Relaxed structures: Fm-3m Au(100) on Fm-3m NbN(100)

9 cells of Au(100) on 8 of NbN(100), with [01-1] along [001]; the film is strained by +1.0% and +1.0% in the plane and −1.8% along its normal. The learned potential PET-MAD placed the film on the substrate, for up to three pairs of terminations. DFT then relaxed up to 6 Å on each side of the interface, with the rest of the substrate held and the rest of the film rigid, and the same atoms of each slab alone.

The interface (54 Au, 48 N and 48 Nb atoms), relaxed in r2SCAN+rVV10:
150
Lattice="6.2286 6.2286 0 -6.2286 6.2286 0 0 0 38.4" pbc="T T F"
N -3.106 3.116 7.285
N 0.008 3.116 7.285
N -6.221 6.23 7.285
N -3.106 6.23 7.285
N 0.008 6.23 7.285
N 3.122 6.23 7.285
N -3.106 9.345 7.285
N 0.008 9.345 7.285
Nb -1.551 1.558 7.56
Nb -4.666 4.672 7.56
Nb -1.551 4.672 7.56
Nb 1.563 4.672 7.56
Nb -4.666 7.786 7.56
Nb -1.551 7.786 7.56
Nb 1.563 7.786 7.56
Nb -1.551 10.9 7.56
Nb 0.001 0.001 9.483
Nb -3.113 3.116 9.483
Nb 0.001 3.116 9.483
Nb 3.115 3.116 9.483
Nb -3.113 6.23 9.483
Nb 0.001 6.23 9.483
Nb 3.115 6.23 9.483
Nb 0.001 9.344 9.483
N -1.556 1.559 9.671
N 1.558 1.559 9.671
N -4.67 4.673 9.671
N -1.556 4.673 9.671
N 1.558 4.673 9.671
N 4.673 4.673 9.671
N -1.556 7.788 9.671
N 1.558 7.788 9.671
N 0 0 11.836
Nb -1.557 1.557 11.836
Nb 1.557 1.557 11.836
N -3.114 3.114 11.836
N 0 3.114 11.836
N 3.114 3.114 11.836
Nb -4.671 4.671 11.836
Nb -1.557 4.671 11.836
Nb 1.557 4.671 11.836
Nb 4.671 4.671 11.836
N -3.114 6.229 11.836
N 0 6.229 11.836
N 3.114 6.229 11.836
Nb -1.557 7.786 11.836
Nb 1.557 7.786 11.836
N 0 9.343 11.836
N -4.675 4.894 13.949
N 1.429 1.558 14.028
N -1.557 1.757 13.959
Nb 0.014 3.299 13.975
N -1.724 4.666 13.988
N 1.74 4.678 14.029
Nb 0.007 6.056 14.014
Nb 3.308 6.231 13.992
Nb 6.042 6.245 14.046
Nb -3.066 6.402 14.012
N -1.343 7.795 13.96
Nb -3.077 9.178 14.045
Nb 0.24 9.333 13.981
Nb 2.908 9.367 14.027
N -1.521 10.715 13.965
N 1.593 7.608 14.081
Nb 4.746 4.771 16.145
Nb 4.71 7.66 16.128
Nb -1.696 7.782 16.102
Nb 1.511 10.863 16.13
N 0.008 2.991 16.196
N -3.012 3.142 16.204
N 3.126 3.253 16.219
Nb -1.381 4.672 16.165
Nb 1.425 4.68 16.242
N -3.09 6.093 16.195
N 3.07 6.186 16.206
N -0.004 6.375 16.189
N -0.072 9.308 16.188
N -6.141 6.252 16.267
Nb -4.565 7.781 16.276
Nb 1.601 7.833 16.317
N -1.501 10.948 18.227
Nb 3.01 3.026 18.33
N -1.526 4.662 18.295
Nb 0.04 6.128 18.329
Nb 3.11 6.336 18.348
Nb -3.207 6.351 18.343
N 4.729 7.708 18.283
N -1.54 7.769 18.304
Nb 0.125 9.305 18.324
Nb 3.029 9.268 18.308
N 1.514 10.924 18.285
Nb 0.124 3.018 18.369
N -4.791 7.648 18.428
N 1.581 4.683 18.482
N 1.505 7.718 18.593
Nb -0.072 12.371 19.053
Au -2.183 4.028 20.944
Au -0.13 2.005 21.03
Au 1.958 4.02 21.003
Au -4.201 6.086 21.025
Au 4.022 6.11 21.003
Au -2.203 8.188 20.955
Au 1.991 8.212 21.047
Au -0.117 10.233 20.992
Au -0.139 6.107 21.119
Au -0.118 4.025 23.042
Au -2.205 6.115 23.043
Au 1.989 6.113 23.019
Au -4.26 8.191 23.008
Au -0.123 8.22 23.018
Au 4.048 8.194 23.033
Au -2.184 10.27 23.006
Au 1.969 10.272 23.024
Au -0.108 12.342 23.018
Au -0.105 1.971 25.02
Au -2.187 4.043 25.031
Au 1.969 4.043 25.019
Au -4.258 6.122 25.023
Au -0.103 6.129 25.016
Au 4.038 6.115 25.019
Au -2.19 8.199 25.022
Au 1.962 8.195 25.021
Au -0.112 10.268 25.02
Au 1.966 1.969 27.023
Au -0.11 4.045 27.023
Au 4.043 4.045 27.023
Au -2.186 6.121 27.023
Au 1.966 6.121 27.023
Au 6.119 6.121 27.023
Au -0.11 8.197 27.023
Au 4.043 8.197 27.023
Au 1.966 10.274 27.023
Au -0.114 1.963 29.053
Au -2.191 4.039 29.053
Au 1.962 4.039 29.053
Au -4.267 6.115 29.053
Au -0.114 6.115 29.053
Au 4.038 6.115 29.053
Au -2.191 8.192 29.053
Au 1.962 8.192 29.053
Au -0.114 10.268 29.053
Au 1.963 1.963 31.049
Au -0.113 4.04 31.049
Au 4.039 4.04 31.049
Au -2.189 6.116 31.049
Au 1.963 6.116 31.049
Au 6.115 6.116 31.049
Au -0.113 8.192 31.049
Au 4.039 8.192 31.049
Au 1.963 10.268 31.049

The slab of Fm-3m NbN(100) alone (48 N and 48 Nb atoms), relaxed in r2SCAN+rVV10:
96
Lattice="6.2286 6.2286 0 -6.2286 6.2286 0 0 0 25.6" pbc="T T F"
N -3.106 3.116 7.157
N 0.008 3.116 7.157
N -6.221 6.23 7.157
N -3.106 6.23 7.157
N 0.008 6.23 7.157
N 3.122 6.23 7.157
N -3.106 9.345 7.157
N 0.008 9.345 7.157
Nb -1.551 1.558 7.432
Nb -4.666 4.672 7.432
Nb -1.551 4.672 7.432
Nb 1.563 4.672 7.432
Nb -4.666 7.786 7.432
Nb -1.551 7.786 7.432
Nb 1.563 7.786 7.432
Nb -1.551 10.9 7.432
Nb 0.001 0.001 9.354
Nb -3.113 3.116 9.354
Nb 0.001 3.116 9.354
Nb 3.115 3.116 9.354
Nb -3.113 6.23 9.354
Nb 0.001 6.23 9.354
Nb 3.115 6.23 9.354
Nb 0.001 9.344 9.354
N -1.556 1.559 9.542
N 1.558 1.559 9.542
N -4.67 4.673 9.542
N -1.556 4.673 9.542
N 1.558 4.673 9.542
N 4.673 4.673 9.542
N -1.556 7.788 9.542
N 1.558 7.788 9.542
N 0 0 11.708
Nb -1.557 1.557 11.708
Nb 1.557 1.557 11.708
N -3.114 3.114 11.708
N 0 3.114 11.708
N 3.114 3.114 11.708
Nb -4.671 4.671 11.708
Nb -1.557 4.671 11.708
Nb 1.557 4.671 11.708
Nb 4.671 4.671 11.708
N -3.114 6.229 11.708
N 0 6.229 11.708
N 3.114 6.229 11.708
Nb -1.557 7.786 11.708
Nb 1.557 7.786 11.708
N 0 9.343 11.708
N 1.553 1.709 13.921
Nb -2.948 3.119 13.851
Nb -0.149 3.127 13.854
N 1.572 4.536 13.916
N -1.56 4.824 13.922
N 4.669 4.82 13.911
Nb -6.064 6.233 13.851
Nb -3.262 6.242 13.854
Nb 0.157 6.231 13.853
Nb 2.973 6.24 13.857
N 4.687 7.648 13.921
N -1.541 7.651 13.915
N 1.556 7.935 13.912
Nb -2.958 9.344 13.853
Nb -0.14 9.355 13.857
N 1.574 10.763 13.921
N 0.009 0.12 16.055
N -0.002 2.984 16.054
N -3.107 3.233 16.054
N 3.121 3.237 16.056
Nb -1.437 4.675 16.133
Nb 1.443 4.661 16.13
N -3.117 6.097 16.054
N 3.121 6.088 16.055
N 0.005 6.35 16.056
Nb -4.549 7.79 16.133
Nb -1.673 7.775 16.13
Nb 1.683 7.779 16.123
Nb 4.555 7.769 16.136
N 0.005 9.201 16.055
Nb -1.43 10.894 16.123
Nb 1.439 10.883 16.135
Nb -3.096 3.097 18.114
Nb 0.009 3.145 18.113
Nb -6.211 6.212 18.114
Nb 0.001 6.197 18.116
Nb -3.105 6.259 18.113
Nb 3.135 6.269 18.113
Nb -3.114 9.312 18.116
Nb 0.022 9.383 18.113
N 1.579 4.676 18.447
N 4.67 4.674 18.437
N -1.535 7.79 18.446
N 1.556 7.788 18.438
N -1.535 1.56 18.46
N 1.554 1.561 18.46
N -4.649 4.674 18.459
N -1.56 4.676 18.461

The strained slab of Fm-3m Au(100) alone (54 Au atoms), relaxed in r2SCAN+rVV10:
54
Lattice="6.2286 6.2286 0 -6.2286 6.2286 0 0 0 24" pbc="T T F"
Au -0.427 2.05 7.072
Au -2.503 4.127 7.072
Au 1.65 4.127 7.072
Au -4.579 6.202 7.072
Au -0.426 6.203 7.072
Au 3.726 6.203 7.072
Au -2.502 8.28 7.072
Au 1.649 8.279 7.072
Au -0.427 10.355 7.072
Au 1.65 2.051 9.018
Au -0.426 4.127 9.018
Au 3.726 4.127 9.019
Au -2.503 6.203 9.018
Au 1.65 6.203 9.018
Au 5.802 6.203 9.018
Au -0.427 8.279 9.019
Au 3.726 8.279 9.018
Au 1.649 10.355 9.018
Au -0.427 2.051 11.014
Au -2.503 4.127 11.014
Au 1.65 4.127 11.014
Au -4.579 6.204 11.014
Au -0.426 6.203 11.014
Au 3.726 6.204 11.014
Au -2.503 8.279 11.014
Au 1.65 8.28 11.014
Au -0.427 10.356 11.014
Au 1.649 2.051 13.009
Au -0.427 4.127 13.009
Au 3.726 4.127 13.009
Au -2.503 6.203 13.009
Au 1.649 6.203 13.009
Au 5.802 6.203 13.009
Au -0.427 8.279 13.009
Au 3.726 8.279 13.009
Au 1.649 10.355 13.009
Au -0.431 2.045 15.04
Au -2.507 4.121 15.04
Au 1.645 4.121 15.04
Au -4.584 6.197 15.04
Au -0.431 6.197 15.04
Au 3.721 6.197 15.04
Au -2.507 8.273 15.04
Au 1.645 8.273 15.04
Au -0.431 10.35 15.04
Au 1.646 2.045 17.036
Au -0.43 4.121 17.036
Au 3.722 4.121 17.036
Au -2.506 6.197 17.036
Au 1.646 6.197 17.036
Au 5.798 6.197 17.036
Au -0.43 8.274 17.036
Au 3.722 8.274 17.036
Au 1.646 10.35 17.036
